Relaxed structures: FrCuF3

Films of FrCuF3 with (100) faces were cut to different thicknesses. Each has the bulk's composition, and bare surfaces. Indices refer to the conventional cell of the ordered crystal (I4/mcm). The in-plane lattice was held at the bulk's, and all atoms relaxed.

FrCuF3 (I4/mcm), relaxed in PBEsol (VASP):
{"group": "I4/mcm", "cell": {"a": 6.626, "c": 7.832}, "sites": [["Cu", "4d", 0, 0.5, 0], ["F", "4b", 0, 0.5, 0.25], ["F", "8h", 0.1962, 0.3038, 0], ["Fr", "4a", 0, 0, 0.25]]}

FrCuF3 (I4/mcm), relaxed in vdW-DF2 (VASP):
{"group": "I4/mcm", "cell": {"a": 6.834, "c": 8.13}, "sites": [["Cu", "4d", 0, 0.5, 0], ["F", "4b", 0, 0.5, 0.25], ["F", "8h", 0.1952, 0.3048, 0], ["Fr", "4a", 0, 0, 0.25]]}

The (100) surface of FrCuF3 (I4/mcm), 6.6 Å film, relaxed in r2SCAN (VASP):
20
Lattice="6.6521 0 0 0 7.868 0 0 0 18.9134" pbc="T T F"
F 1.322 0 6.732
F 5.33 3.934 6.732
Fr 3.326 1.967 7.662
Fr 3.326 5.901 7.662
Cu 0.029 0 8.008
F 0 1.967 8.03
Cu 6.623 3.934 8.008
F 0 5.901 8.03
F 5.222 0 9.159
F 1.43 3.934 9.159
F 1.896 0 9.754
F 4.756 3.934 9.754
Cu 3.355 0 10.905
F 3.326 1.967 10.884
Cu 3.297 3.934 10.905
F 3.326 5.901 10.884
Fr 0 1.967 11.251
Fr 0 5.901 11.251
F 4.648 0 12.181
F 2.004 3.934 12.181

The (100) surface of FrCuF3 (I4/mcm), 6.6 Å film, relaxed in PBEsol (VASP):
20
Lattice="6.6259 0 0 0 7.8317 0 0 0 18.9134" pbc="T T F"
F 1.383 0 6.72
F 5.243 3.916 6.72
Fr 3.313 1.958 7.736
Fr 3.313 5.874 7.736
Cu 0.039 0 7.934
Cu 6.587 3.916 7.934
F 0 1.958 7.952
F 0 5.874 7.952
F 5.224 0 9.09
F 1.402 3.916 9.09
F 1.911 0 9.823
F 4.715 3.916 9.823
Cu 3.352 0 10.979
F 3.313 1.958 10.961
Cu 3.274 3.916 10.979
F 3.313 5.874 10.961
Fr 0 1.958 11.177
Fr 0 5.874 11.177
F 4.696 0 12.193
F 1.93 3.916 12.193

The (100) surface of FrCuF3 (I4/mcm), 6.6 Å film, relaxed in vdW-DF2 (VASP):
20
Lattice="6.8359 0 0 0 8.1271 0 0 0 18.9134" pbc="T T F"
F 1.437 0 6.619
F 5.399 4.064 6.619
Fr 3.418 2.032 7.689
Fr 3.418 6.095 7.689
Cu 0.034 0 7.834
Cu 6.802 4.064 7.834
F 0 2.032 7.869
F 0 6.095 7.869
F 5.409 0 9.039
F 1.427 4.064 9.039
F 1.991 0 9.875
F 4.845 4.064 9.875
F 3.418 2.032 11.044
F 3.418 6.095 11.044
Cu 3.452 0 11.079
Cu 3.384 4.064 11.079
Fr 0 2.032 11.224
Fr 0 6.095 11.224
F 4.855 0 12.294
F 1.981 4.064 12.294

The (100) surface of FrCuF3 (I4/mcm), 9.9 Å film, relaxed in r2SCAN (VASP):
30
Lattice="6.6521 0 0 0 7.868 0 0 0 22.2265" pbc="T T F"
F 1.364 0 6.666
F 5.288 3.934 6.666
Fr 3.326 1.967 7.71
Fr 3.326 5.901 7.71
Cu 0.038 0 7.895
F 0 1.967 7.902
Cu 6.615 3.934 7.895
F 0 5.901 7.902
F 5.266 0 9.079
F 1.386 3.934 9.079
F 2.034 0 9.791
F 4.618 3.934 9.791
Cu 3.326 0 11.113
Fr 0 1.967 11.113
F 3.326 1.967 11.113
Cu 3.326 3.934 11.113
Fr 0 5.901 11.113
F 3.326 5.901 11.113
F 4.618 0 12.435
F 2.034 3.934 12.435
F 1.386 0 13.148
F 5.266 3.934 13.148
Cu 6.615 0 14.331
F 0 1.967 14.325
Cu 0.038 3.934 14.331
F 0 5.901 14.325
Fr 3.326 1.967 14.516
Fr 3.326 5.901 14.516
F 5.288 0 15.56
F 1.364 3.934 15.56

The (100) surface of FrCuF3 (I4/mcm), 9.9 Å film, relaxed in PBEsol (VASP):
30
Lattice="6.6259 0 0 0 7.8317 0 0 0 22.2265" pbc="T T F"
F 1.406 0 6.684
F 5.219 3.916 6.684
Fr 3.313 1.958 7.756
Fr 3.313 5.874 7.756
Cu 0.05 0 7.879
F 0 1.958 7.879
Cu 6.576 3.916 7.879
F 0 5.874 7.879
F 5.261 0 9.063
F 1.365 3.916 9.063
F 2.028 0 9.796
F 4.598 3.916 9.796
Cu 3.313 0 11.113
Fr 0 1.958 11.113
F 3.313 1.958 11.113
Cu 3.313 3.916 11.113
Fr 0 5.874 11.113
F 3.313 5.874 11.113
F 4.598 0 12.431
F 2.028 3.916 12.431
F 1.365 0 13.164
F 5.261 3.916 13.164
Cu 6.576 0 14.348
F 0 1.958 14.347
Cu 0.05 3.916 14.348
F 0 5.874 14.347
Fr 3.313 1.958 14.471
Fr 3.313 5.874 14.471
F 5.219 0 15.542
F 1.406 3.916 15.542

The (100) surface of FrCuF3 (I4/mcm), 9.9 Å film, relaxed in vdW-DF2 (VASP):
30
Lattice="6.8359 0 0 0 8.1271 0 0 0 22.2265" pbc="T T F"
F 1.437 0 6.542
F 5.399 4.064 6.542
Fr 3.418 2.032 7.636
Fr 3.418 6.095 7.636
Cu 0.035 0 7.755
F 0 2.032 7.778
Cu 6.801 4.064 7.755
F 0 6.095 7.778
F 5.424 0 8.977
F 1.412 4.064 8.977
F 2.091 0 9.771
F 4.745 4.064 9.771
Cu 3.418 0 11.113
Fr 0 2.032 11.113
F 3.418 2.032 11.113
Cu 3.418 4.064 11.113
Fr 0 6.095 11.113
F 3.418 6.095 11.113
F 4.745 0 12.455
F 2.091 4.064 12.455
F 1.412 0 13.249
F 5.424 4.064 13.249
F 0 2.032 14.449
F 0 6.095 14.449
Cu 6.801 0 14.472
Cu 0.035 4.064 14.472
Fr 3.418 2.032 14.59
Fr 3.418 6.095 14.59
F 5.399 0 15.684
F 1.437 4.064 15.684

The (100) surface of FrCuF3 (I4/mcm), 13.3 Å film, relaxed in r2SCAN (VASP):
40
Lattice="6.6521 0 0 0 7.868 0 0 0 25.5396" pbc="T T F"
F 1.318 0 6.694
F 5.334 3.934 6.694
Fr 3.326 1.967 7.642
Fr 3.326 5.901 7.642
Cu 0.024 0 7.965
F 0 1.967 7.974
Cu 6.628 3.934 7.965
F 0 5.901 7.974
F 5.224 0 9.124
F 1.428 3.934 9.124
F 1.989 0 9.695
F 4.663 3.934 9.695
Cu 3.332 0 10.964
F 3.326 1.967 10.967
Cu 3.32 3.934 10.964
F 3.326 5.901 10.967
Fr 0 1.967 11.18
Fr 0 5.901 11.18
F 4.574 0 12.326
F 2.078 3.934 12.326
F 1.248 0 13.214
F 5.404 3.934 13.214
Fr 3.326 1.967 14.36
Fr 3.326 5.901 14.36
Cu 0.006 0 14.576
F 0 1.967 14.573
Cu 6.646 3.934 14.576
F 0 5.901 14.573
F 5.315 0 15.844
F 1.337 3.934 15.844
F 1.898 0 16.415
F 4.754 3.934 16.415
Cu 3.35 0 17.575
F 3.326 1.967 17.566
Cu 3.302 3.934 17.575
F 3.326 5.901 17.566
Fr 0 1.967 17.897
Fr 0 5.901 17.897
F 4.644 0 18.845
F 2.008 3.934 18.845

The (100) surface of FrCuF3 (I4/mcm), 13.3 Å film, relaxed in PBEsol (VASP):
40
Lattice="6.6259 0 0 0 7.8317 0 0 0 25.5396" pbc="T T F"
F 1.406 0 6.677
F 5.22 3.916 6.677
Fr 3.313 1.958 7.745
Fr 3.313 5.874 7.745
Cu 0.049 0 7.871
F 0 1.958 7.872
Cu 6.577 3.916 7.871
F 0 5.874 7.872
F 5.258 0 9.053
F 1.368 3.916 9.053
F 2.029 0 9.786
F 4.597 3.916 9.786
Cu 3.318 0 11.097
Fr 0 1.958 11.107
F 3.313 1.958 11.093
Cu 3.308 3.916 11.097
Fr 0 5.874 11.107
F 3.313 5.874 11.093
F 4.606 0 12.41
F 2.02 3.916 12.41
F 1.293 0 13.13
F 5.333 3.916 13.13
Cu 0.005 0 14.443
F 0 1.958 14.446
Fr 3.313 1.958 14.433
Cu 6.621 3.916 14.443
F 0 5.874 14.446
Fr 3.313 5.874 14.433
F 5.342 0 15.754
F 1.284 3.916 15.754
F 1.945 0 16.487
F 4.681 3.916 16.487
Cu 3.362 0 17.668
F 3.313 1.958 17.668
Cu 3.264 3.916 17.668
F 3.313 5.874 17.668
Fr 0 1.958 17.794
Fr 0 5.874 17.794
F 4.719 0 18.863
F 1.907 3.916 18.863

The (100) surface of FrCuF3 (I4/mcm), 13.3 Å film, relaxed in vdW-DF2 (VASP):
40
Lattice="6.8359 0 0 0 8.1271 0 0 0 25.5396" pbc="T T F"
F 1.427 0 6.492
F 5.409 4.064 6.492
Fr 3.418 2.032 7.564
Fr 3.418 6.095 7.564
Cu 0.031 0 7.712
F 0 2.032 7.736
Cu 6.805 4.064 7.712
F 0 6.095 7.736
F 5.412 0 8.925
F 1.424 4.064 8.925
F 2.085 0 9.699
F 4.751 4.064 9.699
Cu 3.424 0 11.027
F 3.418 2.032 11.024
Cu 3.412 4.064 11.027
F 3.418 6.095 11.024
Fr 0 2.032 11.077
Fr 0 6.095 11.077
F 4.745 0 12.376
F 2.091 4.064 12.376
F 1.327 0 13.164
F 5.509 4.064 13.164
Cu 0.006 0 14.513
F 0 2.032 14.516
Fr 3.418 2.032 14.463
Cu 6.83 4.064 14.513
F 0 6.095 14.516
Fr 3.418 6.095 14.463
F 5.503 0 15.84
F 1.333 4.064 15.84
F 1.994 0 16.615
F 4.842 4.064 16.615
Cu 3.449 0 17.828
F 3.418 2.032 17.804
Cu 3.387 4.064 17.828
F 3.418 6.095 17.804
Fr 0 2.032 17.976
Fr 0 6.095 17.976
F 4.845 0 19.048
F 1.991 4.064 19.048
